Relaxed point defects in ScGa3N4 (Cm)

Each is one defect in a periodic cell, named by the atoms that it adds and removes. Nearby atoms may have rearranged, and its site needn't be the most stable one. Unless it was free, the lattice is the bulk crystal's, which may come from another functional.

Sc in place of one N atom (Ga27N35Sc10, charge -2), loosely relaxed in r2SCAN:
72
Lattice="0 -9.7905 0 9.2368 0 4.9791 -8.6456 -4.8952 4.9909" pbc="T T T"
Sc 0.021 -3.357 0.017
Sc 0.046 -0.079 0.049
N 0.128 -5.021 1.215
N -0.082 -1.745 1.181
N -0.06 -8.209 1.261
Ga 1.839 -1.557 1.864
Ga 1.673 -8.43 2.115
Ga 1.87 -4.976 2.072
Ga -1.368 -4.968 2.432
Ga -1.475 -8.18 2.511
Ga -1.445 -1.665 2.453
Ga 4.723 -6.344 2.605
Ga 4.433 -0.406 2.581
N -1.063 -3.329 3.395
N 4.795 -8.071 3.495
N -1.302 -9.851 3.564
N -1.351 -6.532 3.577
N 4.771 -4.812 3.646
N 4.844 -1.853 3.688
N -4.567 -9.696 3.891
N -4.607 -6.609 3.901
N 1.453 -1.635 3.925
N 7.434 -6.512 4.029
N 1.456 -4.973 4
N 7.413 -0.013 4.003
N -4.095 -12.681 4.069
N 1.247 -8.162 4.051
Ga -5.451 -11.312 4.392
Ga 0.581 -3.284 4.405
Ga 0.413 -9.848 4.507
Ga -5.555 -8.159 4.491
Ga 6.447 -8.168 4.493
Ga 0.355 -6.54 4.527
Ga 6.479 -4.877 4.573
Ga 6.537 -1.682 4.565
Sc 3.197 -8.216 4.788
Ga -5.799 -5.204 4.757
Sc -8.605 -11.522 5.002
Sc -2.802 -9.805 4.971
Sc -2.876 -6.426 5.015
Sc 3.263 -4.913 5.05
Sc -2.232 -3.17 5.015
Sc 3.254 -1.692 4.99
Sc -4.603 -13.207 6.139
N 3.354 -9.791 6.101
N 3.332 -6.628 6.1
N -2.627 -8.138 6.167
N -2.595 -4.783 6.214
N -2.539 -11.361 6.278
N 3.411 -3.284 6.269
N -5.64 -11.323 6.439
N 6.078 -8.164 6.45
N 0.122 -3.249 6.421
N 0.141 -9.796 6.487
N -5.828 -8.253 6.494
N 0.072 -6.538 6.484
N 6.094 -4.904 6.516
N 6.08 -1.62 6.471
Ga 5.081 -9.769 6.98
Ga -0.884 -8.172 7.035
Ga 5.051 -6.571 7.016
Ga -0.803 -11.39 7.111
Ga -0.859 -4.897 7.086
Ga 5.152 -3.243 7.158
Ga 1.909 -9.794 7.378
Ga -4.076 -8.208 7.432
Ga 1.858 -6.589 7.361
Ga 1.896 -3.309 7.439
N 1.935 -4.972 8.383
N 2.073 -11.432 8.465
N 2.006 -8.193 8.459
N -1.191 -8.205 8.969

Sc in place of one N atom (Ga27N35Sc10, charge -4), loosely relaxed in r2SCAN:
72
Lattice="0 -9.7905 0 9.2368 0 4.9791 -8.6456 -4.8952 4.9909" pbc="T T T"
Sc 0.032 -6.508 0.06
Sc 0.066 -3.255 0.071
N -0.04 -8.137 1.198
N -0.009 -1.622 1.212
N 0.159 -4.888 1.278
N 2.846 -6.473 1.571
N 2.841 -3.32 1.577
Ga 1.863 -8.295 1.932
Ga 1.932 -1.458 1.934
Ga 1.884 -4.895 2.168
Ga -1.386 -4.883 2.431
Ga -1.395 -11.398 2.482
Ga -1.416 -8.157 2.482
Ga 4.585 -6.513 2.546
Ga 4.582 -3.299 2.542
Ga 4.68 -9.836 2.828
N -1.211 -6.489 3.481
N -1.192 -3.276 3.482
N -1.291 -9.781 3.602
N 4.937 -8.054 3.661
N 4.702 -4.904 3.667
N 4.953 -1.784 3.699
N 1.395 -11.397 3.931
N 1.358 -8.176 3.912
N -4.665 -9.784 3.988
N 7.457 -6.468 4.038
N 7.49 -3.314 4.045
N 7.471 -9.783 4.108
N 1.495 -4.893 4.108
N -4.238 -12.858 4.162
N -4.259 -6.704 4.197
Ga 0.477 -6.547 4.404
Ga 0.495 -3.233 4.407
Ga 0.443 -9.792 4.492
Ga -5.491 -11.466 4.576
Ga -5.489 -8.107 4.591
Ga 6.567 -8.139 4.64
Ga 6.435 -4.885 4.562
Ga 6.597 -1.646 4.648
Sc 3.24 -8.286 4.794
Sc 3.268 -1.586 4.856
Sc -2.848 -9.8 4.971
Sc -8.246 -4.888 5.019
Sc -2.406 -13.002 5.15
Sc -2.433 -6.589 5.151
Sc 3.323 -4.922 5.244
Sc -4.903 -4.835 5.52
N 3.286 -6.785 6.098
N 3.367 -9.814 6.16
N 3.32 -3.081 6.194
N -0.073 -12.917 6.335
N -2.613 -11.316 6.289
N -2.616 -8.285 6.291
N -0.09 -6.674 6.322
N -2.674 -4.897 6.298
N 0.194 -9.793 6.506
N 6.102 -4.875 6.497
N 6.096 -11.412 6.571
N 6.071 -8.136 6.572
Ga -0.895 -11.315 7.109
Ga 5.07 -9.778 7.068
Ga -0.897 -8.273 7.111
Ga 1.703 -12.888 7.23
Ga 1.693 -6.735 7.18
Ga 5.031 -6.497 7.189
Ga -0.685 -4.901 7.208
Ga 5.078 -3.251 7.187
Ga 1.963 -9.798 7.455
N 1.333 -4.922 7.82
Ga 3.257 -4.962 8.335
N 2.035 -11.449 8.511
N 2.046 -8.142 8.496

Sc in place of one N atom (Ga27N35Sc10, charge +3, atomic moments summing to 0.7 μB), loosely relaxed in r2SCAN:
72
Lattice="0 -9.7905 0 9.2368 0 4.9791 -8.6456 -4.8952 4.9909" pbc="T T T"
Sc -0.041 -6.59 0.082
Sc -0.036 -3.2 0.08
N 0.096 -4.895 1.179
N 0.074 -8.281 1.359
N 0.074 -1.511 1.355
Ga 2.012 -8.065 2.045
Ga 2.013 -1.722 2.04
Ga 1.817 -4.894 2.066
Ga -1.396 -4.891 2.416
Ga -1.665 -8.053 2.468
Ga -1.669 -1.732 2.461
Sc 0.232 -9.792 2.872
N 4.735 -8.134 3.423
N 4.734 -1.652 3.422
N -1.256 -6.472 3.498
N 4.748 -4.892 3.527
N -1.256 -3.311 3.498
N 1.453 -11.351 4.025
N -4.538 -9.786 3.958
N 1.454 -8.219 4.027
N -4.541 -6.507 3.994
N 7.398 -6.535 4.012
N 1.386 -4.89 3.967
N -4.541 -3.273 3.994
N 7.402 -3.244 4.011
Ga 6.404 -8.148 4.431
Ga 6.403 -1.634 4.428
Ga -5.47 -11.437 4.509
Ga -5.468 -8.136 4.507
Ga 0.428 -6.53 4.501
Ga -5.527 -4.891 4.484
Ga 6.43 -4.889 4.511
Ga 0.428 -3.251 4.5
Sc -2.609 -9.788 4.826
Sc 3.221 -4.895 4.94
Sc -2.703 -13.045 4.981
Sc 3.417 -8.083 4.988
Sc -2.702 -6.529 4.983
Sc 3.416 -1.706 4.988
Ga 1.299 -9.785 5.234
N -2.55 -11.348 6.125
N -2.552 -8.23 6.125
N 3.127 -9.79 6.165
N 3.316 -6.49 6.188
N -2.58 -4.892 6.164
N 3.313 -3.3 6.188
N 5.907 -8.132 6.379
N 5.902 -1.652 6.374
N 0.123 -13.036 6.471
N -5.775 -11.367 6.483
N -5.776 -8.209 6.481
N 0.123 -6.538 6.471
N -5.831 -4.892 6.492
N 6.084 -4.891 6.474
N 0.162 -9.787 6.708
Ga 5.024 -9.787 7.027
Ga -0.859 -4.89 7.023
Ga -0.866 -11.431 7.083
Ga -0.866 -8.144 7.081
Ga 5.034 -6.458 7.053
Ga 5.031 -3.326 7.052
Ga -3.987 -11.362 7.397
Ga -3.989 -8.215 7.395
Ga 1.866 -6.526 7.431
Ga -4.029 -4.893 7.397
Ga 1.864 -3.266 7.431
Ga 1.899 -9.792 7.75
N 2.017 -4.896 8.499
N 2.033 -11.488 8.608
N 2.037 -8.096 8.605
N -1.293 -14.68 8.947
Sc 0.528 -4.894 9.889

Sc in place of one N atom (Ga27N35Sc10, charge +1, atomic moments summing to 0.7 μB), loosely relaxed in r2SCAN:
72
Lattice="0 -9.7905 0 9.2368 0 4.9791 -8.6456 -4.8952 4.9909" pbc="T T T"
Sc -0.002 -6.566 0.014
Sc 0.004 -3.228 0.017
N 0.123 -4.9 1.168
N 0.122 -8.239 1.256
N 0.116 -1.56 1.26
Ga 2.019 -8.019 2.006
Ga 1.849 -4.896 2.048
Ga 2.019 -1.774 2.003
Ga -1.581 -8.088 2.429
Ga -1.38 -4.896 2.398
Ga -1.586 -1.704 2.433
Sc 0.356 -9.793 2.822
N 4.705 -8.145 3.45
N -1.24 -6.477 3.48
N 4.768 -4.894 3.517
N -1.24 -3.319 3.481
N 4.707 -1.645 3.45
N 1.458 -8.146 3.923
N 1.461 -1.641 3.92
N -4.445 -9.787 3.96
N -4.499 -6.506 3.98
N 1.416 -4.894 3.953
N -4.499 -3.279 3.979
N 7.372 -6.564 4.056
N 7.376 -3.22 4.058
Ga -5.406 -11.418 4.483
Ga -5.407 -8.159 4.48
Ga 6.37 -8.165 4.467
Ga 0.455 -6.535 4.457
Ga -5.494 -4.893 4.475
Ga 6.433 -4.891 4.52
Ga 0.456 -3.251 4.457
Ga 6.37 -1.62 4.466
Sc -2.49 -9.791 4.815
Sc 3.249 -4.898 4.935
Sc 3.265 -8.167 4.96
Sc -2.666 -6.54 4.972
Sc -2.666 -3.25 4.97
Sc 3.264 -1.631 4.959
Ga 0.312 -9.779 5.189
N -2.519 -11.361 6.148
N -2.52 -8.222 6.149
N 3.312 -9.795 6.202
N 3.343 -6.522 6.153
N -2.574 -4.895 6.162
N 3.342 -3.277 6.153
N -5.726 -11.349 6.447
N -5.728 -8.233 6.443
N 5.983 -8.128 6.402
N 5.981 -1.661 6.399
N 0.145 -6.542 6.468
N -5.826 -4.895 6.474
N 6.089 -4.894 6.469
N 0.147 -3.244 6.468
N 0.197 -9.79 7.021
Ga 5.082 -9.79 7.015
Ga 5.061 -6.492 7.026
Ga -0.846 -4.892 7.022
Ga 5.061 -3.296 7.024
Ga -0.867 -11.462 7.155
Ga -0.868 -8.117 7.157
Ga -3.975 -11.376 7.403
Ga -3.976 -8.205 7.403
Ga 1.913 -6.536 7.416
Ga -4.036 -4.896 7.401
Ga 1.914 -3.257 7.418
Ga 2.024 -9.794 7.63
N 2.055 -4.897 8.472
N 2.111 -11.482 8.581
N 2.109 -8.103 8.578
N -1.295 -4.891 8.944
Sc 0.552 -4.9 9.859

Sc in place of one N atom (Ga27N35Sc10, charge +5, atomic moments summing to 0.5 μB), loosely relaxed in r2SCAN:
72
Lattice="0 -9.7905 0 9.2368 0 4.9791 -8.6456 -4.8952 4.9909" pbc="T T T"
Sc 0.014 -6.52 0.031
Sc 0.015 -3.274 0.032
N 0.125 -8.208 1.218
N 0.158 -4.898 1.221
N 0.121 -1.589 1.22
Ga 1.863 -4.895 2.085
Ga 1.721 -8 2.217
Ga 1.72 -1.785 2.216
Ga -1.312 -4.896 2.439
Ga -1.312 -11.377 2.51
Ga -1.313 -8.21 2.506
Ga 5.136 -9.795 2.988
N -1.2 -6.53 3.483
N 4.739 -4.899 3.519
N -1.202 -3.266 3.488
N -1.204 -9.791 3.598
N 4.724 -8.075 3.664
N 4.725 -1.725 3.667
N 7.172 -9.791 3.884
N -4.553 -9.792 4.012
N 7.425 -6.505 4.016
N -4.519 -6.415 4.001
N 1.446 -4.894 4.005
N -4.523 -3.379 4.002
N 7.426 -3.285 4.016
N 1.436 -11.436 4.091
N 1.439 -8.14 4.094
Ga -5.518 -11.438 4.495
Ga -5.52 -8.148 4.496
Ga 0.452 -6.501 4.502
Ga 6.431 -4.894 4.493
Ga 0.452 -3.287 4.503
Ga 0.467 -9.788 4.583
Ga 6.455 -8.047 4.587
Ga 6.456 -1.744 4.59
Sc 3.279 -4.898 4.932
Sc -2.589 -12.995 4.988
Sc -2.723 -9.793 5.015
Sc 9.103 -9.793 4.962
Sc -2.584 -6.592 4.986
Sc 3.257 -11.483 5.112
Sc 3.261 -8.104 5.114
Sc -5.013 -4.9 5.35
N -2.956 -4.899 6.146
N -2.606 -11.427 6.22
N 3.395 -9.795 6.211
N -2.607 -8.161 6.22
N 0.018 -6.53 6.449
N 3.413 -6.396 6.384
N 3.414 -3.401 6.382
N 0.022 -13.048 6.452
N -5.796 -11.468 6.492
N 6.181 -11.367 6.528
N 0.146 -9.789 6.531
N 6.178 -8.218 6.524
N -5.797 -8.112 6.492
N 6.144 -4.896 6.49
Ga -0.863 -4.894 7.025
Ga -0.887 -11.372 7.084
Ga 5.116 -9.794 7.09
Ga -0.887 -8.208 7.085
Ga 5.332 -6.615 7.051
Ga 5.328 -3.178 7.051
Ga 1.71 -12.972 7.453
Ga -4.053 -11.43 7.459
Ga 1.9 -9.793 7.451
Ga -4.054 -8.158 7.46
Ga 1.706 -6.614 7.453
Ga 3.651 -4.9 7.776
N 2.036 -11.419 8.509
N 2.035 -8.168 8.508
N 1.901 -4.899 8.491

Sc in place of one N atom (Ga27N35Sc10, charge -1, atomic moments summing to 0.7 μB), loosely relaxed in r2SCAN:
72
Lattice="0 -9.7905 0 9.2368 0 4.9791 -8.6456 -4.8952 4.9909" pbc="T T T"
Sc 0.125 -3.221 0.079
N -0.141 -8.055 1.232
N 0.139 -4.912 1.219
N 0.18 -1.534 1.221
Ga 2.09 -1.291 1.995
Ga 1.877 -4.906 2.079
Ga 1.499 -8.245 2.187
Ga -1.298 -11.376 2.444
Ga -1.371 -4.911 2.418
Ga -1.514 -8.129 2.513
Ga 4.688 -6.441 2.549
Ga 4.666 -0.402 2.763
N -1.126 -3.259 3.413
N 4.764 -8.168 3.496
N -1.276 -9.782 3.56
N -1.348 -6.471 3.575
N 4.778 -4.882 3.586
N -4.561 -6.628 3.846
N 4.928 -1.935 3.765
N -4.557 -9.817 3.944
N 1.438 -11.377 3.993
N 1.436 -4.912 4.001
N -4.4 -3.269 4.047
N 7.445 -0.024 4.028
N 1.235 -8.097 4.103
Ga -5.505 -11.43 4.447
Ga -5.693 -5.115 4.351
Ga 0.528 -3.238 4.421
Ga 0.412 -9.802 4.544
Ga -5.509 -8.2 4.48
Ga 6.449 -8.188 4.508
Ga 0.344 -6.473 4.545
Ga 6.479 -4.882 4.532
Ga 6.61 -1.717 4.628
Sc 3.19 -8.226 4.834
Sc -8.514 -14.607 5.009
Sc -2.759 -9.814 4.983
Sc -2.84 -6.502 5.017
Sc 3.266 -4.915 4.999
Sc -2.453 -3.282 4.951
Sc 3.261 -1.681 4.977
N 3.368 -9.811 6.135
N 3.336 -6.619 6.083
Sc -4.884 -13.485 6.234
N -2.599 -11.451 6.19
N -2.593 -8.172 6.195
N 3.404 -3.285 6.221
N -2.68 -4.873 6.262
N 0.082 -3.269 6.416
N -5.735 -11.418 6.498
N 0.123 -9.811 6.507
N -5.791 -8.167 6.48
N 6.056 -8.202 6.45
N 0.052 -6.538 6.491
N 6.099 -4.922 6.472
N 6.162 -1.649 6.542
Ga 5.095 -9.823 7.012
Ga 5.072 -6.588 6.954
Ga -0.853 -11.428 7.058
Ga -0.86 -8.183 7.078
Ga -0.877 -4.908 7.093
Ga 5.149 -3.276 7.093
Ga 1.845 -6.622 7.312
Ga 1.904 -9.82 7.397
Ga -4.05 -8.228 7.442
Ga 1.866 -3.288 7.365
N 1.943 -4.977 8.274
N 2.042 -11.465 8.464
N 2.042 -8.198 8.461
N -1.266 -11.434 8.965
N -1.104 -8.22 9.024
Sc 0.572 -11.392 9.943

Sc in place of one N atom (Ga27N35Sc10, charge -3, atomic moments summing to 0.7 μB), loosely relaxed in r2SCAN:
72
Lattice="0 -9.7905 0 9.2368 0 4.9791 -8.6456 -4.8952 4.9909" pbc="T T T"
Sc 0.03 -6.523 0.053
Sc 0.047 -3.256 0.065
N -0.014 -8.136 1.219
N 0.006 -1.633 1.225
N 0.133 -4.895 1.256
N 2.84 -6.473 1.549
N 2.84 -3.318 1.553
Ga 1.906 -8.297 1.922
Ga 1.957 -1.462 1.918
Ga 1.868 -4.895 2.121
Ga -1.387 -4.892 2.437
Ga -1.387 -11.398 2.484
Ga -1.4 -8.174 2.483
Ga 4.573 -6.525 2.522
Ga 4.574 -3.293 2.524
Ga 4.612 -9.837 2.804
N -1.205 -6.505 3.474
N -1.191 -3.278 3.47
N -1.264 -9.786 3.61
N 4.708 -4.909 3.634
N 4.884 -8.065 3.67
N 4.903 -1.777 3.702
N 1.43 -8.172 3.941
N 1.44 -1.608 3.94
N -4.652 -9.782 3.99
N 7.44 -6.482 4.047
N 7.45 -9.792 4.105
N 1.468 -4.895 4.059
N 7.461 -3.318 4.052
N -4.208 -12.846 4.159
N -4.23 -6.707 4.161
Ga 0.48 -6.56 4.388
Ga 0.495 -3.223 4.38
Ga 0.477 -9.789 4.497
Ga -5.48 -11.466 4.565
Ga 6.542 -8.154 4.618
Ga -5.479 -8.101 4.572
Ga 6.416 -4.897 4.572
Ga 6.564 -1.65 4.632
Sc 3.271 -8.205 4.911
Sc 3.278 -1.609 4.925
Sc -2.833 -9.801 4.973
Sc -8.322 -4.889 5.047
Sc 3.278 -4.903 5.113
Sc -2.377 -13 5.161
Sc -2.409 -6.589 5.156
Sc -4.859 -4.848 5.442
N 3.374 -9.798 6.182
N 3.346 -6.627 6.225
N 3.343 -3.185 6.24
N -0.081 -12.914 6.316
N -2.613 -11.318 6.293
N -2.616 -8.277 6.289
N -0.085 -6.673 6.319
N -2.676 -4.898 6.305
N 0.195 -9.792 6.512
N 6.073 -4.894 6.528
N 6.101 -11.413 6.563
N 6.09 -8.165 6.556
Ga -0.9 -11.308 7.115
Ga 5.084 -9.79 7.082
Ga -0.902 -8.277 7.115
Ga 1.67 -12.879 7.223
Ga 1.668 -6.718 7.214
Ga 5.119 -6.551 7.2
Ga -0.716 -4.901 7.2
Ga 5.124 -3.236 7.204
Ga 1.952 -9.793 7.468
N 1.293 -4.905 7.853
Ga 3.158 -4.917 8.347
N 2.039 -11.453 8.499
N 2.041 -8.134 8.498

Ga in place of one N atom (Ga28N35Sc9, charge +2), loosely relaxed in r2SCAN:
72
Lattice="0 -9.7905 0 9.2368 0 4.9791 -8.6456 -4.8952 4.9909" pbc="T T T"
Sc 0.054 -6.576 0.048
Sc 0.049 -3.212 0.059
N 0.095 -4.899 1.185
N 0.049 -8.276 1.389
N 0.052 -1.517 1.39
Ga 1.842 -4.894 2.058
Ga 1.962 -8.121 2.155
Ga 1.961 -1.666 2.153
Ga -1.678 -7.85 2.264
Ga -1.702 -1.905 2.288
Ga -1.361 -4.891 2.448
Ga -0.402 -9.795 2.752
N 4.768 -8.138 3.411
N 4.762 -1.655 3.408
N -1.238 -6.522 3.534
N 4.773 -4.898 3.516
N -1.242 -3.27 3.529
N -4.416 -9.789 4.007
N -4.523 -6.508 4.008
N 1.368 -4.892 3.951
N -4.52 -3.279 4.002
N 1.652 -8.048 4.072
N 1.638 -1.727 4.071
Ga 6.433 -8.143 4.377
Ga 6.427 -1.652 4.376
Ga -5.438 -11.413 4.503
Ga -5.44 -8.167 4.508
Ga 0.501 -6.544 4.513
Ga -5.512 -4.891 4.528
Ga 6.461 -4.895 4.502
Ga 0.498 -3.239 4.51
Ga 0.839 -9.777 4.709
Sc -2.454 -9.796 4.851
Sc 3.212 -4.901 4.911
Sc -2.698 -13.05 5.009
Sc -2.699 -6.535 5.013
Sc 3.462 -1.671 5.048
Sc 3.468 -8.123 5.05
N -2.524 -11.346 6.135
N -2.525 -8.239 6.135
N 3.344 -9.792 6.228
N 3.334 -6.458 6.202
N -2.554 -4.897 6.178
N 3.33 -3.343 6.195
N 5.914 -8.094 6.336
N 5.899 -1.704 6.323
N -5.8 -11.4 6.466
N -5.8 -8.18 6.471
N 0.148 -6.534 6.479
N -5.83 -4.893 6.5
N 6.127 -4.899 6.486
N 0.146 -3.256 6.478
N 0.219 -9.789 6.556
Ga -0.823 -4.895 7.025
Ga -0.804 -11.408 7.06
Ga 5.09 -9.794 7.057
Ga -0.806 -8.171 7.061
Ga 5.02 -6.434 7.067
Ga 5.02 -3.36 7.059
Ga -4.01 -11.375 7.381
Ga -4.009 -8.211 7.381
Ga 1.895 -6.53 7.439
Ga -4.038 -4.897 7.395
Ga 1.894 -3.268 7.434
Ga 1.939 -9.791 7.525
N 2.034 -4.897 8.527
N 2.08 -11.446 8.552
N 2.075 -8.142 8.559
N -1.18 -11.424 8.994
N -1.183 -8.157 8.994
N -1.245 -4.897 8.955
Sc 0.564 -4.899 9.914

Ga in place of one N atom (Ga28N35Sc9, charge +4), loosely relaxed in r2SCAN:
72
Lattice="0 -9.7905 0 9.2368 0 4.9791 -8.6456 -4.8952 4.9909" pbc="T T T"
Sc 0.016 -6.517 0.025
Sc 0.015 -3.277 0.025
N 0.136 -8.203 1.207
N 0.155 -4.898 1.226
N 0.134 -1.594 1.21
Ga 1.782 -8.023 2.14
Ga 1.864 -4.897 2.098
Ga 1.779 -1.771 2.141
Ga -1.313 -4.896 2.443
Ga -1.303 -11.385 2.502
Ga -1.302 -8.197 2.498
Ga 4.591 -6.521 2.474
Ga 4.589 -3.272 2.474
Ga 5.161 -9.791 2.977
N -1.219 -6.529 3.494
N 4.733 -4.896 3.547
N -1.218 -3.264 3.498
N -1.198 -9.79 3.581
N 4.739 -8.073 3.66
N 4.738 -1.72 3.66
N 7.186 -9.787 3.899
N 1.464 -11.425 4.03
N -4.558 -9.79 4.006
N 1.465 -8.151 4.033
N 1.456 -4.894 4.021
N -4.578 -6.384 4.07
N -4.584 -3.408 4.072
Ga -5.524 -11.444 4.505
Ga 0.485 -9.788 4.547
Ga -5.524 -8.137 4.506
Ga 0.454 -6.515 4.475
Ga 6.437 -4.893 4.496
Ga 0.456 -3.274 4.477
Ga 6.46 -8.041 4.597
Ga 6.459 -1.746 4.597
Sc -2.639 -13.012 4.986
Sc -2.722 -9.791 4.995
Sc 9.112 -9.793 4.954
Sc -2.637 -6.568 4.986
Sc 3.285 -4.895 5.001
Sc 3.267 -8.1 5.099
Sc 3.266 -1.692 5.097
Ga -4.936 -4.89 5.584
N -2.619 -11.421 6.209
N 3.396 -9.793 6.2
N -2.621 -8.162 6.209
N -2.811 -4.895 6.186
N 0.03 -13.022 6.419
N 0.024 -6.553 6.419
N 3.422 -6.415 6.404
N 3.423 -3.379 6.402
N -5.793 -11.429 6.493
N 6.173 -11.389 6.544
N 0.15 -9.788 6.504
N -5.794 -8.152 6.495
N 6.173 -8.196 6.54
N 6.158 -4.894 6.492
Ga -0.824 -4.893 7.015
Ga -0.891 -11.374 7.061
Ga 5.118 -9.792 7.087
Ga -0.893 -8.203 7.06
Ga 5.296 -6.578 7.059
Ga 5.293 -3.213 7.063
Ga 1.712 -12.961 7.411
Ga 1.902 -9.792 7.446
Ga 1.708 -6.624 7.41
Ga 3.61 -4.902 8.064
N 1.762 -4.897 8.365
N 2.032 -11.417 8.503
N 2.031 -8.167 8.503
N -1.216 -11.396 8.992
N -1.216 -8.181 8.991

Ga in place of one N atom (Ga28N35Sc9, charge +6), loosely relaxed in r2SCAN:
72
Lattice="0 -9.7905 0 9.2368 0 4.9791 -8.6456 -4.8952 4.9909" pbc="T T T"
Sc -0.006 -6.517 0.019
Sc -0.007 -3.28 0.02
N 0.149 -8.202 1.22
N 0.165 -4.899 1.223
N 0.145 -1.594 1.219
Ga 1.871 -4.895 2.087
Ga 1.658 -7.824 2.242
Ga 1.656 -1.962 2.239
Ga -1.306 -4.896 2.444
Ga -1.32 -11.373 2.499
Ga -1.318 -8.212 2.499
Ga 4.598 -6.523 2.491
Ga 4.596 -3.271 2.489
Ga 5.171 -9.793 2.981
N -1.192 -6.537 3.483
N -1.188 -3.255 3.481
N -1.207 -9.792 3.589
N 4.725 -4.896 3.552
N 4.73 -8.086 3.651
N 4.729 -1.71 3.652
N 7.175 -9.789 3.904
N -4.576 -9.782 4.021
N 7.411 -6.496 4.017
N -4.552 -6.417 4.027
N 1.441 -4.895 4.009
N -4.538 -3.346 4.035
N 7.412 -3.289 4.015
N 1.457 -11.436 4.078
N 1.456 -8.14 4.081
Ga -5.536 -11.422 4.513
Ga -5.539 -8.145 4.511
Ga 0.453 -6.501 4.508
Ga 6.421 -4.892 4.505
Ga 0.458 -3.288 4.507
Ga 0.469 -9.789 4.563
Ga 6.451 -8.037 4.597
Ga 6.448 -1.752 4.599
Sc -2.516 -12.957 5.027
Sc -2.74 -9.793 5
Sc 9.112 -9.791 4.976
Sc -2.536 -6.631 5.015
Sc 3.265 -4.901 4.971
Sc 3.277 -11.482 5.109
Sc 3.278 -8.111 5.108
Ga -4.533 -4.882 5.133
N -2.917 -4.901 6.15
N -2.613 -11.393 6.236
N 3.39 -9.797 6.208
N -2.615 -8.189 6.232
N -0.014 -13.022 6.428
N -0.011 -6.557 6.428
N 3.406 -6.412 6.401
N 3.406 -3.394 6.407
N -5.785 -11.44 6.505
N 6.161 -11.379 6.542
N 0.155 -9.789 6.517
N 6.163 -8.204 6.539
N -5.787 -8.138 6.503
N 6.155 -4.893 6.505
Ga 5.308 -6.582 7.02
Ga 5.304 -3.207 7.037
Ga -0.897 -11.344 7.091
Ga 5.1 -9.791 7.103
Ga -0.899 -8.233 7.088
Ga -0.717 -4.895 7.11
Ga 1.685 -12.93 7.419
Ga 1.902 -9.793 7.448
Ga 1.682 -6.658 7.417
Ga 3.54 -4.907 7.854
N 1.738 -4.898 8.364
N 2.025 -11.415 8.512
N 2.023 -8.17 8.511

Ga in place of one N atom (Ga28N35Sc9, charge -2), relaxed in r2SCAN:
72
Lattice="0 -9.7905 0 9.2368 0 4.9791 -8.6456 -4.8952 4.9909" pbc="T T T"
N -0.046 -8.052 1.223
N 0.076 -4.899 1.247
N -0.05 -1.746 1.221
Ga 1.688 -7.987 2.129
Ga 1.82 -4.894 2.1
Ga 1.686 -1.803 2.135
Ga -1.431 -11.445 2.51
Ga -1.429 -8.141 2.509
Ga -1.41 -4.898 2.475
N -1.245 -9.793 3.543
N 4.736 -4.899 3.516
N 4.929 -8.115 3.599
N -1.314 -6.506 3.586
N -1.315 -3.29 3.587
N 4.93 -1.685 3.602
N -4.504 -6.571 3.843
N -4.503 -3.202 3.839
N -4.536 -9.783 3.961
N 1.376 -4.894 4.024
N 1.319 -8.082 4.066
N 1.312 -1.709 4.07
Ga -5.468 -4.886 4.233
Ga -5.485 -11.425 4.5
Ga 0.447 -9.788 4.506
Ga -5.485 -8.142 4.502
Ga 6.431 -4.895 4.48
Ga 6.596 -8.171 4.561
Ga 0.374 -6.494 4.572
Ga 0.371 -3.296 4.574
Ga 6.595 -1.622 4.563
Sc 3.269 -8.191 4.832
Sc 3.265 -1.6 4.83
Sc -2.792 -13.111 5.047
Sc -2.724 -9.794 4.976
Sc -2.787 -6.477 5.048
Sc 3.244 -4.896 4.952
Sc -8.307 -4.9 5.154
N 3.368 -9.792 6.11
N 3.394 -6.584 6.078
N 3.395 -3.208 6.078
N -2.584 -11.429 6.179
N -2.583 -8.163 6.181
N -2.337 -4.901 6.257
N 6.1 -4.893 6.441
N 0.171 -13.023 6.531
N 6.122 -11.39 6.482
N -5.809 -11.339 6.502
N 0.143 -9.789 6.491
N -5.81 -8.238 6.504
N 6.123 -8.187 6.483
N 0.172 -6.557 6.529
Ga -5.762 -4.897 6.484
Ga 5.127 -3.216 6.949
Ga 5.093 -9.788 7.015
Ga 5.128 -6.57 6.95
Ga -0.845 -11.42 7.053
Ga -0.845 -8.158 7.054
Ga -0.674 -4.895 7.174
Ga 1.928 -9.788 7.394
Ga 1.949 -6.575 7.356
Ga 1.948 -3.215 7.357
Ga -4.034 -11.443 7.455
Ga -4.034 -8.144 7.455
Ga -3.766 -4.901 7.557
N 2.045 -4.896 8.3
N 2.076 -11.413 8.48
N 2.077 -8.164 8.481
N -1.209 -11.381 8.968
N -1.208 -8.199 8.969
N -1.042 -4.897 9.086
Sc 0.597 -11.388 9.95
Sc 0.597 -8.2 9.949
